Relaxed structures: R-3m BaSiF6(11-20) on Fm-3m Rb2PtCl6(111)

3 cells of BaSiF6(11-20) on 2 of Rb2PtCl6(111), with [0001] along [10-1]; the film is strained by +0.2% and −2.5% in the plane and +1.0% along its normal. The learned potential PET-MAD placed the film on the substrate, for up to three pairs of terminations. DFT then relaxed up to 6 Å on each side of the interface, with the rest of the substrate held and the rest of the film rigid, and the same atoms of each slab alone.

The interface (18 Ba, 48 Cl, 108 F, 8 Pt, 16 Rb and 18 Si atoms), relaxed in r2SCAN+rVV10:
216
Lattice="6.9548 0 0 0 12.0461 0 0 0 56" pbc="T T F"
Cl 1.659 0.958 6.645
Cl 5.301 0.957 6.645
Cl 3.479 4.114 6.643
Cl 1.824 6.98 6.645
Cl 5.136 6.981 6.645
Cl 0.002 10.137 6.643
Rb 0.005 4.013 6.748
Rb 3.483 10.036 6.748
Pt 0.004 0.002 7.986
Pt 3.481 6.025 7.986
Cl 0.001 1.897 9.356
Cl 1.839 5.074 9.354
Cl 5.122 5.077 9.355
Cl 3.479 7.92 9.356
Cl 1.644 11.101 9.355
Cl 5.316 11.097 9.354
Rb 3.481 2.01 9.454
Rb 0.003 8.033 9.454
Rb 0 0 12.296
Rb 3.477 6.023 12.296
Cl 3.477 0.103 12.369
Cl 1.828 2.96 12.369
Cl 5.127 2.96 12.369
Cl 0 6.126 12.369
Cl 1.65 8.983 12.369
Cl 5.305 8.983 12.369
Pt 3.477 2.008 13.716
Pt 0 8.031 13.716
Cl 1.828 1.055 15.063
Cl 5.127 1.055 15.063
Cl 3.477 3.913 15.063
Rb 0 4.015 15.135
Cl 1.65 7.078 15.063
Cl 5.305 7.078 15.063
Cl 0 9.935 15.063
Rb 3.477 10.038 15.135
Rb 3.477 2.008 17.975
Cl 0 2.111 18.047
Cl 1.65 4.968 18.047
Cl 5.305 4.968 18.047
Rb 0 8.031 17.975
Cl 3.477 8.134 18.047
Cl 1.828 10.991 18.047
Cl 5.127 10.991 18.047
Pt 0 4.015 19.394
Pt 3.477 10.038 19.394
Cl 1.65 3.063 20.741
Cl 5.305 3.063 20.741
Cl 0 5.92 20.741
Cl 1.828 9.086 20.741
Cl 5.127 9.086 20.741
Cl 3.477 11.943 20.741
Rb 0 0 20.814
Rb 3.477 6.023 20.814
Rb 3.544 10.017 23.606
Cl 1.627 1.002 23.704
Rb 0.015 4.004 23.697
Cl 5.123 6.945 23.707
Cl 0.012 10.186 23.67
Cl 3.461 4.118 23.761
Cl 1.849 6.966 23.782
Cl 5.311 0.952 23.891
Pt 3.528 6.003 25.12
Pt 0.098 12.009 25.12
Cl 1.869 10.999 26.21
Rb 0.131 8 26.324
Cl 5.208 5.044 26.366
Rb 3.588 1.938 26.459
Cl 1.914 5.055 26.544
Cl 3.616 7.907 26.483
Cl 0.149 1.785 26.604
Cl 5.521 10.978 26.565
F 3.807 0.433 28.822
F 1.458 8.474 28.808
F 4.158 3.184 28.902
F 6.277 4.418 28.885
F 6.372 7.189 28.908
F 1.753 11.182 29.047
F 4.225 5.299 29.914
F 6.416 9.301 29.921
F 1.856 1.29 29.967
Si 5.183 3.891 30.023
Si 0.451 7.911 30.016
Ba 6.311 11.924 30.033
Ba 1.691 3.909 30.111
F 1.443 6.522 30.105
Ba 3.926 7.905 30.057
F 3.821 10.537 30.139
Si 2.826 11.926 30.064
F 6.123 2.475 30.152
F 3.87 0.637 31.173
F 6.154 4.606 31.229
F 1.452 8.655 31.173
F 4.148 3.34 31.262
F 6.419 7.327 31.264
F 1.88 11.395 31.371
F 6.481 1.166 32.479
F 1.514 2.524 32.46
F 1.824 5.191 32.48
F 3.813 6.54 32.455
F 4.144 9.195 32.481
F 6.135 10.558 32.458
Ba 3.984 1.882 33.637
F 6.468 3.239 33.616
Ba 6.289 5.899 33.646
F 1.826 7.265 33.626
F 4.15 11.275 33.626
F 1.504 0.515 33.716
Si 0.506 1.871 33.663
F 3.806 4.533 33.69
Si 2.814 5.895 33.664
F 6.129 8.544 33.694
Ba 1.654 9.921 33.651
Si 5.135 9.905 33.659
F 6.434 1.224 34.843
F 1.493 2.564 34.848
F 1.798 5.24 34.843
F 3.811 6.58 34.848
F 4.116 9.255 34.843
F 6.129 10.595 34.848
F 3.808 0.568 36.067
F 4.116 3.242 36.063
F 6.126 4.583 36.067
F 6.434 7.257 36.063
F 1.49 8.599 36.067
F 1.797 11.272 36.063
F 6.111 2.547 37.25
F 1.474 6.563 37.25
F 3.793 10.578 37.25
F 1.815 1.253 37.264
Ba 1.644 3.909 37.256
Si 5.122 3.908 37.257
F 4.134 5.269 37.264
Si 0.485 7.923 37.257
Ba 3.962 7.925 37.256
F 6.452 9.284 37.264
Si 2.804 11.939 37.257
Ba 6.28 11.94 37.256
F 4.116 3.232 38.446
F 6.434 7.248 38.446
F 1.798 11.263 38.446
F 3.811 0.556 38.45
F 6.129 4.572 38.45
F 1.493 8.587 38.45
F 6.434 1.234 39.666
F 1.49 2.576 39.669
F 1.797 5.249 39.666
F 3.808 6.591 39.669
F 4.116 9.265 39.666
F 6.126 10.606 39.669
F 1.474 0.54 40.852
Si 0.485 1.9 40.859
Ba 3.962 1.902 40.858
F 6.452 3.261 40.867
F 3.793 4.555 40.852
Si 2.804 5.916 40.859
Ba 6.28 5.917 40.858
F 1.815 7.276 40.867
F 6.111 8.57 40.852
Ba 1.644 9.932 40.858
Si 5.122 9.931 40.859
F 4.134 11.292 40.867
F 6.434 1.224 42.048
F 1.798 5.24 42.048
F 4.116 9.255 42.048
F 1.493 2.564 42.053
F 3.811 6.58 42.053
F 6.129 10.595 42.053
F 3.808 0.568 43.272
F 4.116 3.242 43.268
F 6.126 4.583 43.272
F 6.434 7.257 43.268
F 1.49 8.599 43.272
F 1.797 11.272 43.268
Si 5.123 3.905 44.45
Si 0.487 7.921 44.45
Si 2.805 11.936 44.45
F 1.815 1.257 44.473
F 6.116 2.54 44.451
Ba 1.645 3.908 44.504
F 4.133 5.272 44.473
F 1.479 6.556 44.451
Ba 3.964 7.924 44.504
F 6.451 9.288 44.473
F 3.797 10.571 44.451
Ba 6.282 11.939 44.504
F 4.125 3.228 45.644
F 6.444 7.243 45.644
F 1.807 11.258 45.644
F 3.805 0.551 45.65
F 6.124 4.567 45.65
F 1.487 8.582 45.65
F 6.443 1.277 46.927
F 1.492 2.552 46.941
F 1.806 5.292 46.927
F 3.81 6.568 46.941
F 4.124 9.307 46.927
F 6.128 10.583 46.941
Ba 3.965 1.901 48.013
Ba 6.283 5.916 48.013
Ba 1.647 9.932 48.013
F 1.451 0.486 48.136
F 3.769 4.501 48.136
F 6.088 8.517 48.136
Si 0.488 1.903 48.173
F 6.48 3.321 48.159
Si 2.806 5.919 48.173
F 1.843 7.336 48.159
Si 5.124 9.934 48.173
F 4.161 11.351 48.159
F 6.389 1.274 49.294
F 1.538 2.513 49.308
F 1.753 5.289 49.294
F 3.856 6.528 49.308
F 4.071 9.305 49.294
F 6.174 10.543 49.308

The strained slab of R-3m BaSiF6(11-20) alone (18 Ba, 108 F and 18 Si atoms), relaxed in r2SCAN+rVV10:
144
Lattice="6.9548 0 0 0 12.0461 0 0 0 33.6" pbc="T T F"
F 4.067 3.315 6.548
F 6.384 7.33 6.548
F 1.749 11.346 6.549
F 3.853 0.539 6.57
F 6.169 4.552 6.568
F 1.534 8.567 6.569
F 1.841 1.313 7.742
F 6.087 2.493 7.684
Si 5.121 3.912 7.686
F 4.159 5.329 7.743
F 1.45 6.509 7.685
Si 0.485 7.927 7.686
F 6.477 9.344 7.74
F 3.767 10.524 7.682
Si 2.803 11.942 7.685
Ba 1.643 3.914 7.846
Ba 3.961 7.93 7.847
Ba 6.28 11.944 7.846
F 3.806 0.513 8.935
F 4.12 3.252 8.913
F 6.124 4.527 8.936
F 6.439 7.264 8.912
F 1.488 8.543 8.936
F 1.802 11.283 8.915
F 6.441 1.252 10.205
F 1.483 2.588 10.217
F 1.804 5.265 10.206
F 3.803 6.603 10.218
F 4.122 9.282 10.207
F 6.121 10.619 10.217
F 1.477 0.54 11.384
Si 0.487 1.907 11.409
Ba 3.964 1.907 11.355
F 6.452 3.274 11.412
F 3.795 4.555 11.382
Si 2.805 5.923 11.409
Ba 6.282 5.922 11.355
F 1.815 7.288 11.415
F 6.113 8.571 11.383
Ba 1.645 9.938 11.355
Si 5.123 9.938 11.409
F 4.133 11.304 11.413
F 6.439 1.227 12.587
F 1.497 2.567 12.592
F 1.802 5.243 12.587
F 3.815 6.582 12.592
F 4.12 9.258 12.587
F 6.133 10.598 12.592
F 3.812 0.571 13.811
F 4.12 3.244 13.807
F 6.13 4.586 13.811
F 6.438 7.26 13.807
F 1.494 8.602 13.811
F 1.802 11.275 13.807
F 1.82 1.256 15.008
F 6.115 2.55 14.993
Ba 1.648 3.912 15
Si 5.126 3.911 15.001
F 4.138 5.271 15.008
F 1.479 6.566 14.993
Si 0.489 7.926 15.001
Ba 3.966 7.928 15
F 6.456 9.287 15.008
F 3.797 10.581 14.993
Si 2.808 11.941 15.001
Ba 6.285 11.943 15
F 3.815 0.559 16.194
F 4.12 3.235 16.189
F 6.133 4.575 16.194
F 6.439 7.25 16.189
F 1.497 8.59 16.194
F 1.802 11.266 16.189
F 6.438 1.237 17.409
F 1.494 2.579 17.413
F 1.802 5.252 17.409
F 3.812 6.594 17.413
F 4.12 9.268 17.409
F 6.13 10.609 17.413
F 1.479 0.542 18.596
Si 0.489 1.903 18.603
Ba 3.966 1.905 18.602
F 6.456 3.264 18.61
F 3.797 4.558 18.596
Si 2.808 5.918 18.603
Ba 6.285 5.92 18.602
F 1.82 7.279 18.61
F 6.115 8.573 18.596
Ba 1.648 9.935 18.602
Si 5.126 9.934 18.603
F 4.138 11.294 18.61
F 6.439 1.227 19.792
F 1.497 2.567 19.796
F 1.802 5.243 19.792
F 3.815 6.582 19.796
F 4.12 9.258 19.792
F 6.133 10.598 19.796
F 3.812 0.571 21.015
F 4.12 3.244 21.012
F 6.13 4.586 21.015
F 6.438 7.26 21.012
F 1.494 8.602 21.015
F 1.802 11.275 21.012
F 1.819 1.26 22.216
F 6.12 2.543 22.194
Ba 1.649 3.911 22.248
Si 5.128 3.908 22.194
F 4.137 5.275 22.216
F 1.483 6.558 22.194
Si 0.491 7.923 22.194
Ba 3.968 7.926 22.248
F 6.456 9.29 22.216
F 3.802 10.574 22.194
Si 2.809 11.939 22.194
Ba 6.286 11.942 22.248
F 3.81 0.554 23.394
F 4.13 3.231 23.387
F 6.128 4.569 23.394
F 6.448 7.246 23.387
F 1.491 8.585 23.394
F 1.811 11.261 23.387
F 6.447 1.279 24.67
F 1.496 2.555 24.685
F 1.81 5.295 24.67
F 3.814 6.57 24.685
F 4.128 9.31 24.67
F 6.133 10.586 24.685
Ba 3.969 1.904 25.757
Ba 6.287 5.919 25.757
Ba 1.651 9.934 25.757
F 1.455 0.489 25.879
Si 0.492 1.906 25.917
F 6.484 3.324 25.902
F 3.774 4.504 25.879
Si 2.81 5.921 25.917
F 1.847 7.339 25.902
F 6.092 8.519 25.879
Si 5.129 9.937 25.917
F 4.166 11.354 25.902
F 6.394 1.277 27.038
F 1.757 5.292 27.038
F 4.075 9.307 27.038
F 1.542 2.515 27.052
F 3.86 6.531 27.052
F 6.178 10.546 27.052
